Relaxed structures: AlAs0.5625Sb0.4375/AlSb on In0.875Ga0.125As(001)

Each layer is strained to the substrate's lattice, and an alloy is one quasirandom cell.

Bulk AlAs0.5625Sb0.4375, strained in its (001) plane (16 Al, 9 As and 7 Sb atoms), relaxed in r2SCAN+rVV10:
32
Lattice="8.5305 0 0 0 8.5305 0 0 0 11.4483" pbc="T T T"
Al 0.12 0.119 0.724
Al 4.134 0.004 0.836
Al 0.03 4.155 0.806
Al 4.248 4.255 0.914
As 2.087 0.035 2.223
Sb 6.429 0.023 2.2
As 2.1 4.234 2.209
As 6.439 4.224 2.206
Al 2.025 6.39 3.487
Al 2.118 2.145 3.583
Al 6.526 6.29 3.605
Al 6.405 2.223 3.699
As 0.046 2.149 4.976
As 4.211 2.153 4.964
As 0.06 6.379 4.986
Sb 4.228 6.384 4.981
Al 0.101 0.01 6.304
Al 0.118 4.255 6.325
Al 4.153 0.126 6.402
Al 4.137 4.145 6.427
As 2.093 0.039 7.807
Sb 6.426 0.042 7.803
As 2.091 4.229 7.813
Sb 6.426 4.226 7.805
Al 2.12 6.384 9.104
Al 2.025 2.15 9.216
Al 6.395 6.401 9.299
Al 6.529 2.133 9.417
Sb 4.221 2.149 10.755
As 0.071 2.156 10.767
Sb 0.054 6.384 10.765
Sb 4.201 6.377 10.762

A superlattice of the two layers (48 Al, 15 As and 33 Sb atoms), relaxed in r2SCAN:
96
Lattice="8.5305 0 0 0 8.5305 0 0 0 36.0505" pbc="T T T"
Al 0.102 0.025 0.733
Al 8.528 4.239 0.827
Al 4.156 8.529 0.77
Al 4.27 4.264 0.861
As 2.111 0.018 2.184
Sb 6.412 0.011 2.207
As 2.116 4.249 2.175
As 6.418 4.244 2.227
Al 2.05 6.39 3.489
Al 2.12 2.144 3.553
Al 6.506 6.296 3.636
Al 6.404 2.222 3.694
As 0.053 2.149 4.968
As 4.205 2.153 4.966
As 0.068 6.381 4.983
Sb 4.223 6.386 5.023
Al 0.104 0.011 6.314
Al 0.118 4.254 6.334
Al 4.149 0.135 6.425
Al 4.134 4.138 6.449
As 2.09 0.041 7.83
Sb 6.428 0.046 7.828
As 2.087 4.225 7.835
Sb 6.428 4.223 7.832
Al 2.12 6.383 9.13
Al 2.025 2.149 9.247
Al 6.396 6.402 9.333
Al 6.534 2.132 9.454
Sb 4.217 2.147 10.796
As 0.079 2.154 10.806
Sb 0.059 6.386 10.803
Sb 4.195 6.379 10.802
Al 0.129 0.12 12.222
Al 4.12 0.004 12.338
Al 0.039 4.154 12.297
Al 4.236 4.254 12.407
Sb 6.429 0.025 13.681
As 2.096 4.231 13.736
As 6.44 4.22 13.679
As 2.082 0.036 13.754
Al 2.014 6.388 15.033
Al 2.118 2.147 15.137
Al 6.529 6.284 15.071
Al 6.407 2.226 15.178
As 0.01 2.154 16.514
As 4.252 2.159 16.494
As 0.016 6.373 16.513
Sb 4.26 6.38 16.475
Al 8.527 0.006 17.844
Al 4.271 0.109 17.91
Al 0.023 4.257 17.885
Al 4.243 4.164 17.956
Sb 2.116 0.018 19.457
Sb 6.417 0.019 19.463
Sb 2.113 4.247 19.514
Sb 6.417 4.248 19.472
Al 2.134 6.411 21.041
Al 6.397 6.4 21.029
Al 2.109 2.118 21.079
Al 6.424 2.132 21.066
Sb 4.269 2.128 22.624
Sb 4.269 6.402 22.62
Sb 8.528 6.402 22.621
Sb 8.529 2.128 22.671
Al 0.001 4.277 24.219
Al 4.266 4.266 24.203
Al 4.268 8.529 24.209
Al 8.529 8.518 24.225
Sb 2.137 4.268 25.794
Sb 6.395 4.268 25.794
Sb 2.137 8.527 25.795
Sb 6.395 8.527 25.794
Al 2.133 2.132 27.374
Al 6.398 2.129 27.371
Al 2.134 6.398 27.378
Al 6.397 6.401 27.374
Sb 4.268 2.127 28.955
Sb 8.528 2.127 28.955
Sb 4.269 6.403 28.952
Sb 8.528 6.403 28.956
Al 0.003 -0.001 30.548
Al 4.278 4.269 30.52
Al 8.518 4.265 30.527
Al 4.264 8.527 30.542
Sb 2.137 4.269 32.073
Sb 6.394 4.27 32.123
Sb 2.137 8.525 32.133
Sb 6.395 8.525 32.127
Al 6.385 2.132 33.7
Al 2.148 2.163 33.67
Al 2.132 6.365 33.688
Al 6.397 6.398 33.718
Sb 0.014 2.159 35.232
Sb 4.252 2.156 35.285
Sb 0.013 6.372 35.283
Sb 4.251 6.372 35.286
